Relaxed point defects in Zn2CdMgS4 (I-4)

Each is one defect in a periodic cell, named by the atoms that it adds and removes. Nearby atoms may have rearranged, and its site needn't be the most stable one. Unless it was free, the lattice is the bulk crystal's, which may come from another functional.

Li in place of one Zn atom (Cd6LiMg6S24Zn11, charge +1), loosely relaxed in r2SCAN:
48
Lattice="2.8 -8.4 -5.5275 2.8 8.4 -5.5275 8.4 -2.8 5.5275" pbc="T T T"
S 6.381 1.108 -9.183
Zn 5.59 -2.857 -8.278
Mg 8.366 -0.055 -8.138
S 4.867 1.19 -7.701
S 4.085 -4.07 -6.921
S 7.077 -1.704 -6.907
Cd 5.818 -5.308 -5.709
Cd 5.725 -0.062 -5.564
Zn 8.476 -2.874 -5.47
S 12.673 -4.443 -4.231
S 7.175 1.431 -4.154
S 9.715 -1.445 -4.129
S 4.073 -1.323 -4.15
S 4.116 4.124 -4.096
S 7.135 -4.122 -4.015
Mg 11.268 -2.92 -2.985
Li 2.889 -5.109 -2.836
Zn 8.406 -0.042 -2.806
Mg 5.629 2.709 -2.793
Zn 8.414 -5.603 -2.711
Mg 5.578 -2.69 -2.741
Zn 2.792 0.037 -2.74
Zn 8.362 5.619 -2.73
S 9.869 -4.222 -1.481
S 9.93 1.204 -1.509
S 6.922 -6.834 -1.416
S 1.376 -1.2 -1.351
S 6.952 -1.187 -1.404
S 4.221 1.28 -1.363
S 6.938 4.258 -1.436
S 9.776 -9.949 -1.323
S 4.338 -4.176 -1.339
Cd 8.342 -2.801 -0.051
Cd 8.304 2.613 -0.133
Cd 8.396 -8.297 0.039
Zn 5.629 -5.507 0.01
Zn 11.148 -5.478 -0.009
Cd 2.828 -2.761 0.018
Zn 11.061 5.474 0.03
Zn 5.575 -0.011 0.076
Zn 10.866 0.295 0.31
S 9.851 -6.765 1.343
S 9.86 -1.368 1.446
S 6.869 -4.173 1.469
S 4.277 -1.313 1.496
S 6.851 1.332 1.475
Mg 8.429 -5.493 2.775
Mg 8.321 -0.058 2.85

Li in place of one Zn atom (Cd16LiMg16S64Zn31, charge -1), relaxed in r2SCAN:
128
Lattice="0 -11.2001 -11.0551 -11.2001 0 -11.0551 11.2001 0 -11.0551" pbc="T T T"
Mg -2.789 -11.187 -30.384
Li 0.001 -8.406 -30.403
S -1.492 -9.689 -29.04
Cd -0.028 -11.163 -27.675
Zn -2.796 -8.443 -27.637
S -4.094 -9.759 -26.187
S 1.534 -9.758 -26.223
S -1.533 -7.044 -26.221
Zn 2.795 -11.191 -24.883
Mg 0.001 -8.401 -24.894
Zn -2.794 -5.61 -24.882
Mg -0.001 -2.815 -24.885
S -6.958 -9.932 -23.53
S -1.351 -9.93 -23.533
S 4.248 -9.933 -23.531
S -4.247 -6.868 -23.53
S 1.354 -6.873 -23.533
S -1.358 -4.335 -23.531
Zn 5.607 -11.194 -22.104
Cd -8.439 -8.429 -22.084
Cd -2.802 -8.405 -22.121
Cd 2.804 -8.398 -22.12
Zn -5.606 -5.607 -22.104
Zn 0.003 -5.6 -22.111
S -9.91 -9.891 -20.709
S -4.327 -9.845 -20.69
S 1.274 -9.844 -20.689
S 6.876 -9.841 -20.697
S -6.875 -6.959 -20.696
S -1.274 -6.958 -20.689
S 4.327 -6.957 -20.689
S -4.33 -4.242 -20.691
S 1.274 -4.244 -20.688
S -1.271 -1.36 -20.69
Mg -8.412 -11.191 -19.366
Zn -5.611 -8.399 -19.35
Zn 0 -8.401 -19.347
Zn 5.611 -8.403 -19.349
Mg -8.409 -5.612 -19.329
Mg -2.803 -5.596 -19.345
Mg 2.803 -5.598 -19.345
Zn -5.599 -2.799 -19.342
Zn 0.002 -2.789 -19.345
S -7.043 -9.669 -18.004
S -1.444 -9.672 -18.002
S 4.156 -9.673 -18.002
S -9.707 -7.114 -17.989
S -4.155 -7.128 -18.004
S 1.444 -7.13 -18.002
S 7.044 -7.137 -17.999
S -7.041 -4.064 -18.005
S -1.445 -4.071 -18.002
S 4.156 -4.069 -17.999
S -4.157 -1.536 -18.005
S 1.443 -1.527 -17.997
Cd -5.607 -11.197 -16.597
Zn -8.403 -8.364 -16.59
Zn -2.801 -8.398 -16.58
Zn 2.801 -8.404 -16.579
Cd -11.17 -5.644 -16.621
Cd -5.612 -5.601 -16.588
Cd -0.004 -5.597 -16.582
Cd 5.609 -5.608 -16.594
Zn -8.4 -2.808 -16.577
Zn -2.799 -2.793 -16.578
Zn 2.794 -2.794 -16.586
Cd -5.586 -0.001 -16.587
S -4.069 -9.762 -15.163
S 1.526 -9.755 -15.157
S -1.527 -7.045 -15.158
S 4.068 -7.041 -15.161
S -9.672 -4.163 -15.161
S -4.078 -4.156 -15.167
S 1.531 -4.155 -15.161
S 7.129 -4.156 -15.158
S -7.123 -1.444 -15.166
S -1.528 -1.441 -15.16
S 4.071 -1.446 -15.159
S -7.107 -7.044 -15.137
Zn -2.792 -11.195 -13.813
Mg -5.587 -8.402 -13.81
Mg -0.001 -8.4 -13.795
Mg 5.586 -8.4 -13.805
Zn -8.395 -5.598 -13.822
Zn -2.804 -5.595 -13.818
Zn 2.792 -5.606 -13.813
Mg -5.6 -2.8 -13.817
Mg 0.001 -2.787 -13.827
Mg 5.6 -2.801 -13.819
Zn -8.396 -0.005 -13.817
Zn -2.803 -0.006 -13.82
S -1.355 -9.939 -12.471
S -4.243 -6.871 -12.478
S 1.356 -6.863 -12.47
S -6.954 -4.326 -12.47
S -1.354 -4.311 -12.5
S 4.248 -4.332 -12.479
S -9.845 -1.293 -12.502
S -4.244 -1.278 -12.468
S 1.359 -1.266 -12.475
S 6.952 -1.269 -12.478
Zn -5.593 -5.601 -11.056
Cd -8.4 -2.789 -11.061
Cd -2.8 -2.817 -11.057
Cd 2.795 -2.808 -11.055
Cd 8.406 -2.793 -11.056
Zn -5.606 -0.003 -11.056
Zn -0.002 -0.003 -11.055
Cd -2.761 -8.372 -11.032
Zn -0.038 -5.605 -11.046
Zn -11.161 0.001 -11.049
S -1.289 -6.916 -9.653
S -4.334 -4.244 -9.629
S 1.27 -4.241 -9.635
S -6.865 -1.364 -9.632
S -1.274 -1.359 -9.632
S 4.33 -1.357 -9.635
Mg -2.785 -5.617 -8.307
Zn -5.599 -2.803 -8.296
Zn -0.002 -2.813 -8.288
Mg -2.803 -0.004 -8.291
Mg 2.803 -0.004 -8.288
S -1.441 -4.078 -6.941
S -4.154 -1.536 -6.947
S 1.446 -1.531 -6.945
Zn -2.793 -2.81 -5.532
Cd 0.003 -0.004 -5.526
S -1.532 -1.447 -4.106
